Relaxed structures from a DFT study of an O vacancy near the interface of SiO2 on Si3N4

They can include metastable forms and reference structures, such as a clean host or a free molecule. Learned potentials proposed many of the starting structures, and made any amorphous part.

A periodic cell (H22N162O149Si194, charge +1, net moment 1 μB), relaxed in HSE06:
527
Lattice="11.3 11.3 0 -11.3 11.3 0 0.0291 0.0511 25.4063" pbc="T T T"
O -4.986 10.134 0.132
O 6.305 10.257 0.136
Si -4.418 8.615 0.233
N 1.871 6.486 0.281
Si 7.021 8.835 0.251
O 8.548 9.096 0.269
Si -8.08 9.727 0.298
Si 3.216 9.732 0.323
O -0.807 10.586 0.34
O 10.658 10.669 0.331
O -2.331 17.272 0.303
N 1.795 17.753 0.346
O -2.252 5.872 0.351
Si 5.254 7.282 0.396
N -0.557 7.862 0.42
N -0.557 19.183 0.433
Si -1.679 2.23 0.679
O 5.046 5.766 0.706
Si -1.689 13.55 0.696
N -7.095 8.369 0.793
O 5 17.235 0.79
O -0.226 2.904 0.935
N 1.68 9.271 0.865
O -0.241 14.248 0.948
N 1.695 20.547 0.883
Si 1.122 1.951 1.024
N 4.179 8.419 0.979
Si -5.095 15.924 1.01
N -7.516 11.136 1.085
N 3.776 11.159 1.099
Si 1.142 13.339 1.06
Si 6.133 16.12 1.09
Si 3.487 3.833 1.182
N -2.977 3.101 1.305
Si -5.789 10.878 1.284
Si 5.499 11.012 1.287
N -3.039 14.386 1.302
Si 3.474 15.15 1.34
Si -1.26 6.608 1.395
Si -1.306 17.932 1.377
O 2.546 2.546 1.462
N -5.019 12.292 1.639
N 6.262 12.424 1.61
N -6.215 14.727 1.618
N 6.484 7.883 1.727
O 2.548 13.856 1.676
N -4.662 7.964 1.821
N 9.246 12.143 1.818
N -2.031 12.18 1.839
N 5.084 14.859 1.756
Si 1.592 6.131 1.92
Si -0.671 11.13 1.892
Si 10.644 11.155 1.918
N -0.038 5.521 1.979
N -0.129 16.819 1.99
Si 1.506 17.436 1.968
Si -3.531 12.872 2.101
Si 7.785 12.923 2.096
N 0.683 12.189 2.213
N 0.697 0.891 2.264
N 2.772 4.939 2.27
N 2.693 16.27 2.348
N -4.167 5.295 2.423
Si -6.265 8.399 2.363
N -4.207 16.538 2.383
Si 5.009 8.577 2.537
Si 1.324 9.196 2.565
Si 1.305 20.489 2.575
Si -5.803 13.422 2.697
Si 5.531 13.519 2.747
Si -3.233 3.918 2.804
N -6.105 10.035 2.801
N 5.279 10.193 2.841
Si -3.278 15.167 2.828
N -2.206 18.425 2.848
Si -3.886 6.932 2.946
N -2.125 7.104 2.882
H -1.003 9.05 2.947
N -0.294 9.77 2.855
Si -7.551 11.003 2.877
Si 3.754 11.097 2.898
Si -3.939 18.149 2.939
H -1.041 20.364 2.935
N -0.32 21.069 2.85
N 1.537 7.543 3.056
N 1.46 18.841 3.076
Si -0.278 4.626 3.434
N -4.257 13.836 3.418
N 7.096 13.879 3.428
Si -0.339 15.923 3.449
H 3.452 7.241 3.546
N -8.925 10.18 3.514
N 2.415 10.191 3.502
H 3.637 18.152 3.457
N -7.021 12.56 3.609
N 4.305 12.624 3.636
N 0.924 3.431 3.704
N -1.772 3.864 3.731
N -6.893 7.465 3.673
N 0.857 14.73 3.738
N -1.821 15.14 3.746
Si 0.723 1.711 3.846
Si 2.436 4.24 3.794
N 4.371 7.596 3.764
Si 0.705 12.996 3.827
Si 2.36 15.546 3.86
H -1.558 1.907 4.117
H -1.562 13.199 4.128
N -0.836 12.574 4.44
N -0.828 1.304 4.457
Si -1.631 6.716 4.523
N 6.78 7.377 4.524
Si -1.669 18.041 4.492
N -0.12 6.002 4.623
N -4.469 7.381 4.568
N -0.169 17.314 4.617
N 2.444 5.663 4.685
Si 1.361 6.905 4.708
N 2.389 16.97 4.741
Si 1.328 18.227 4.726
N -9.338 12.444 4.919
N 1.965 12.44 4.889
N 3.461 3.521 4.963
N 3.407 14.836 5.008
N -2.898 16.873 5.049
N -2.852 5.557 5.094
Si -6.053 7.201 5.148
Si -9.41 10.718 5.102
Si 1.899 10.716 5.099
Si -7.772 13.157 5.101
Si 3.516 13.18 5.119
Si 5.221 7.205 5.196
H -3.886 13.769 5.206
H 7.431 13.781 5.205
Si -2.248 4.03 5.454
Si -2.288 15.351 5.464
N 0.333 10.41 5.666
N 0.319 21.715 5.667
N -2.027 7.776 5.832
Si -1.015 11.601 5.775
Si 10.282 11.617 5.781
N -2.067 19.1 5.8
Si 3.305 4.977 5.937
Si -3.508 6.848 5.908
Si -3.535 18.164 5.885
N 4.864 5.662 6.015
N -3.239 14.03 5.959
N 8.08 14.024 5.961
Si 3.298 16.302 5.967
N 4.865 16.963 6.008
N 1.88 7.681 6.195
N -8.229 10.138 6.233
N 3.075 10.14 6.236
N 1.847 19 6.213
N -2.377 10.676 6.265
N 8.916 10.687 6.265
H -0.435 5.012 6.379
H -5.749 10.664 6.421
H 5.551 10.675 6.413
H -0.533 16.408 6.412
N -6.238 8.269 6.541
N 5.072 8.28 6.568
N -1.116 4.318 6.657
N -7.116 12.83 6.674
N 4.176 12.835 6.682
N -1.189 15.688 6.686
Si -7.946 8.519 6.791
Si 3.358 8.524 6.803
Si -2.003 9.079 6.885
Si -2.011 20.389 6.879
Si -7.022 11.126 6.967
Si 4.282 11.133 6.97
N -0.573 0.846 7.32
N 2.282 5.156 7.347
N -0.568 12.148 7.307
N -4.296 6.551 7.378
Si 0.357 10.639 7.376
N 2.281 16.476 7.377
Si -5.506 16.565 7.427
Si 5.793 16.57 7.42
N -4.301 17.857 7.362
Si 0.348 21.933 7.377
Si 7.475 13.793 7.548
Si -3.829 13.787 7.551
N -5.235 14.841 7.643
N 6.065 14.842 7.64
Si 1.839 6.781 7.731
N -3.604 9.155 7.724
N 7.696 9.16 7.726
Si -3.318 10.89 7.742
Si 7.98 10.898 7.745
Si 1.828 18.096 7.746
Si -4.972 8.13 7.839
Si 6.335 8.135 7.857
N -0.537 9.28 7.939
N -4.501 12.167 7.907
N 6.796 12.172 7.91
N -0.549 20.572 7.937
N -9.671 11.5 8.133
N 1.632 11.514 8.133
Si -6.62 13.841 8.082
Si 4.677 13.851 8.086
Si -1.04 3.794 8.246
N 0.575 14.467 8.243
N 0.592 3.151 8.266
N 3.172 7.68 8.321
Si -1.058 15.109 8.255
N 3.168 18.993 8.32
Si 0.535 1.488 8.411
Si 0.53 12.801 8.401
N -2.366 2.714 8.504
N -2.369 14.011 8.5
Si 1.963 4.059 8.62
Si 1.952 15.365 8.627
N -7.088 10.842 8.692
N 4.215 10.843 8.692
N 4.916 5.543 8.844
N 4.907 16.842 8.837
N 0.59 6.946 8.924
N -8.028 14.385 8.873
N 3.26 14.384 8.873
N 0.579 18.246 8.94
N -2.419 11.158 9.179
N 8.878 11.159 9.182
Si -5.636 11.665 9.228
Si 5.664 11.671 9.231
Si 0.245 8.599 9.289
Si 0.23 19.9 9.297
Si 4.306 7.012 9.441
Si -8.71 10.964 9.426
Si 2.591 10.972 9.426
Si 4.303 18.315 9.433
N -5.676 8.143 9.452
N 5.628 8.141 9.462
N -1.072 4.86 9.586
Si -1.888 12.754 9.576
Si 9.411 12.755 9.578
N -1.082 16.158 9.607
H -6.02 16.278 9.601
H 5.282 16.287 9.596
N -6.203 13.154 9.699
N 5.091 13.159 9.7
N 1.694 9.547 9.852
N 1.682 20.845 9.856
N -0.21 1.261 9.966
N -0.207 12.573 9.96
H -1.909 4.814 10.147
N 1.721 4.837 10.147
Si 0.255 5.741 10.195
H -1.904 16.086 10.188
N 1.708 16.127 10.162
Si 0.248 17.04 10.21
N -4.828 10.643 10.284
N 6.469 10.646 10.289
Si -7.734 13.592 10.409
Si 3.561 13.597 10.41
Si -3.245 11.175 10.67
Si 8.054 11.176 10.673
N -8.892 12.291 10.656
N 2.408 12.293 10.66
Si -5.422 9.133 10.835
Si 5.877 9.135 10.843
N -0.389 8.674 10.879
N -0.399 19.977 10.89
N 3.874 6.486 11.03
H -2.496 7.035 11.035
N -2.856 12.872 10.969
N 8.444 12.872 10.972
N 3.867 17.791 11.023
H -2.498 18.328 11.042
Si 2.934 5.017 11.343
Si 2.93 16.321 11.345
Si 0.652 0.853 11.367
Si 0.651 12.157 11.365
Si 1.179 9.207 11.453
Si 1.173 20.506 11.458
N -7.63 14.77 11.705
N 3.67 14.775 11.702
N -0.123 6.251 11.831
Si -1.322 7.535 11.762
N -0.125 17.552 11.844
Si -1.327 18.831 11.772
O -4.239 8.743 11.911
O 7.061 8.738 11.913
N -6.817 9.164 11.902
N 4.482 9.16 11.907
N -2.588 10.756 12.223
N 8.712 10.754 12.225
Si -7.529 7.633 12.31
Si 3.772 7.629 12.316
N -10.345 10.672 12.266
N 0.952 10.672 12.261
N 2.046 8.011 12.388
N 2.044 19.315 12.391
Si -2.215 12.469 12.482
Si 9.087 12.466 12.484
N -0.507 1.587 12.588
N -0.511 12.89 12.588
O 2.238 5.414 12.768
O 2.241 16.72 12.774
Si 1.16 6.614 12.926
O 5.604 16.037 12.932
Si 1.162 17.918 12.934
Si -3.851 9.934 12.995
Si 7.45 9.929 12.996
N -5.2 11.057 13.02
N 6.097 11.05 13.023
O -5.702 16.028 12.956
Si 4.531 14.83 13.245
N -1.685 8.163 13.314
Si -6.674 10.235 13.303
Si 4.62 10.232 13.305
Si -6.781 14.823 13.258
N -1.698 19.453 13.323
H -1.112 8.973 13.518
O -8.021 11.116 13.497
O 3.271 11.111 13.502
H -1.122 20.26 13.534
O -5.898 13.529 13.586
O 5.412 13.533 13.569
N -6.641 7.052 13.748
O -3.259 12.942 13.656
O 8.041 12.937 13.657
N 4.654 7.047 13.758
Si -9.58 10.744 13.784
Si 1.709 10.741 13.784
Si -5.287 5.962 13.909
O -3.841 6.755 13.884
Si -4.787 12.441 13.944
Si 6.513 12.439 13.94
Si -5.303 17.248 13.94
O -3.853 18.034 13.925
Si 0.116 1.872 14.131
Si 0.117 13.179 14.13
O 1.156 3.095 14.223
O 1.177 14.386 14.198
O 0.846 6.883 14.505
Si -2.884 7.94 14.516
O 0.848 18.194 14.512
Si -2.892 19.231 14.529
O 3.582 3.718 14.612
N -3.724 9.442 14.645
N 7.573 9.436 14.644
O -10.343 11.875 14.608
O 0.938 11.868 14.608
O 3.601 15.018 14.603
O 1.516 9.424 14.667
O 1.531 20.732 14.673
N -6.441 9.545 14.889
N 4.853 9.54 14.888
O -1.064 2.101 15.187
Si -6.775 7.919 15.239
Si 4.52 7.916 15.247
O -1.048 13.445 15.196
O -5.091 5.165 15.317
Si 2.232 3.288 15.432
Si 2.245 14.591 15.413
O -5.142 16.451 15.356
Si 1.534 8.023 15.452
O -4.896 11.831 15.457
O 6.395 11.829 15.454
Si 1.541 19.332 15.458
Si -5.01 10.195 15.627
Si 6.288 10.191 15.614
O 3.051 7.633 15.832
O 3.058 18.936 15.832
O -2.183 7.759 15.958
O -2.183 19.065 15.969
O -5.659 7.4 16.324
O 5.626 7.395 16.342
O -8.88 13.179 16.266
O 2.403 13.181 16.253
O 1.555 15.691 16.436
O 1.528 4.365 16.474
Si -4.96 5.971 16.707
Si -4.976 17.267 16.738
Si -1.07 1.968 16.788
Si -1.054 13.3 16.798
O -0.784 17.101 16.834
O -0.785 5.812 16.85
O 0.827 8.243 16.878
O 0.824 19.56 16.88
Si -1.998 6.799 17.241
O -5.155 9.986 17.242
O 6.149 9.96 17.223
O 8.746 12.815 17.163
O -2.557 12.924 17.181
Si -1.995 18.085 17.237
O 0.09 0.975 17.289
O -3.472 6.106 17.337
O 0.072 12.253 17.272
O -3.469 17.391 17.325
Si 0.197 4.654 17.399
Si -9.605 12.208 17.399
Si 1.679 12.196 17.377
Si 0.242 15.98 17.384
O -0.758 3.37 17.482
O -9.34 10.586 17.523
O 1.966 10.575 17.492
O -0.67 14.671 17.518
O 5.481 16.42 17.735
O -5.801 16.45 17.824
Si 1.219 9.25 18.098
Si 1.211 20.554 18.113
O 4.679 14.092 18.375
Si 7.963 13.061 18.541
O -6.613 14.144 18.532
Si -5.455 10.792 18.623
Si 5.815 10.757 18.596
Si -3.319 13.117 18.579
O 7.274 14.526 18.586
O -1.639 7.52 18.664
O -0.203 9.701 18.731
O 4.368 11.459 18.742
O -4.45 12.019 18.704
O 6.824 11.978 18.71
O 2.257 12.871 18.736
O -4.015 14.576 18.702
Si 5.806 15.202 18.726
O -1.643 18.792 18.669
O -6.905 11.493 18.794
O -9.031 12.889 18.755
Si -5.479 15.256 18.847
O -0.215 20.973 18.772
O 0.566 5.029 18.914
O 0.639 16.401 18.878
Si 3.824 12.939 19.125
O 2.076 8.384 19.206
Si -7.48 12.953 19.204
O 2.099 19.695 19.191
Si -1.311 8.851 19.549
Si -1.34 20.118 19.567
O 9.031 12.748 19.706
O -2.233 12.788 19.721
O 8.527 9.522 19.801
O -2.723 9.585 19.789
O 5.996 9.803 19.902
O -5.247 9.856 19.937
O 5.746 15.921 20.164
O 3.85 17.875 20.23
O 3.787 6.522 20.259
O -5.532 15.997 20.286
Si 0.688 4.94 20.514
Si 2.461 7.447 20.49
Si 0.769 16.267 20.477
Si 2.511 18.775 20.477
O 3.932 13.392 20.671
O 1.865 15.107 20.724
O 1.784 3.79 20.799
Si 7.312 9.809 20.843
O -7.456 13.355 20.77
O 1.258 6.42 20.924
Si -3.917 9.843 20.864
O 1.326 17.737 20.921
O -0.668 8.763 21.054
Si 4.854 16.907 21.078
O -0.74 20.027 21.091
Si 4.769 5.6 21.176
Si 8.895 12.259 21.238
O -0.623 15.833 21.247
O -0.695 4.51 21.305
Si -2.316 12.288 21.254
O -3.615 11.321 21.515
O 7.596 11.287 21.487
Si 3.156 14.533 21.507
Si 3.056 3.197 21.592
O 10.157 11.335 21.64
O -1.039 11.375 21.625
O 2.87 8.425 21.734
O 2.854 19.779 21.714
O 3.94 4.491 22.021
O -5.482 6.516 21.977
O -4.015 8.697 22.008
O 7.158 8.688 22.017
O -2.325 13.713 22.037
O 8.83 13.691 22.002
O 4.015 15.831 21.961
Si -0.436 9.97 22.14
O 5.575 6.554 22.204
Si -0.513 21.247 22.162
Si -1.335 3.482 22.43
O 1.146 10.283 22.377
Si -1.225 14.85 22.422
O 1.062 21.561 22.392
O 2.683 13.755 22.82
O -0.137 2.489 22.871
Si -4.465 7.385 22.869
Si 6.741 7.402 22.919
O -8.745 13.742 22.905
Si -9.138 9.216 22.96
Si 2.202 9.213 22.965
O 0.007 13.977 22.971
O -3.28 17.753 23.213
O -3.191 6.463 23.282
O -1.144 9.473 23.502
O -1.223 20.77 23.546
Si 1.202 2.695 23.715
O -1.998 4.263 23.689
Si 1.42 14.235 23.668
O -1.904 15.668 23.653
O 1.466 15.911 23.746
O 1.276 8.163 23.778
O 1.266 19.445 23.793
O 3.677 17.844 24.005
O 1.08 4.288 24.129
O -8.102 9.835 24.055
O 3.26 9.784 24.082
Si -2.955 5.335 24.436
N -5.172 7.774 24.383
Si -2.948 16.658 24.374
Si 2.272 5.357 24.466
N 6.269 7.86 24.527
Si 2.551 16.795 24.579
H -1.794 13.138 24.725
H 9.494 13.098 24.718
O 1.291 1.577 24.884
O 1.49 13.195 24.91
O -4.323 15.983 24.946
O 3.392 4.321 25.049
O -4.371 4.763 25.034
Si -6.584 7.167 25.119
Si -1.328 9.265 25.086
Si -1.224 20.655 25.148
O 3.365 15.537 25.195
O -2.843 8.869 25.35
Si 1.094 7.988 25.364
Si 1.101 19.276 25.383
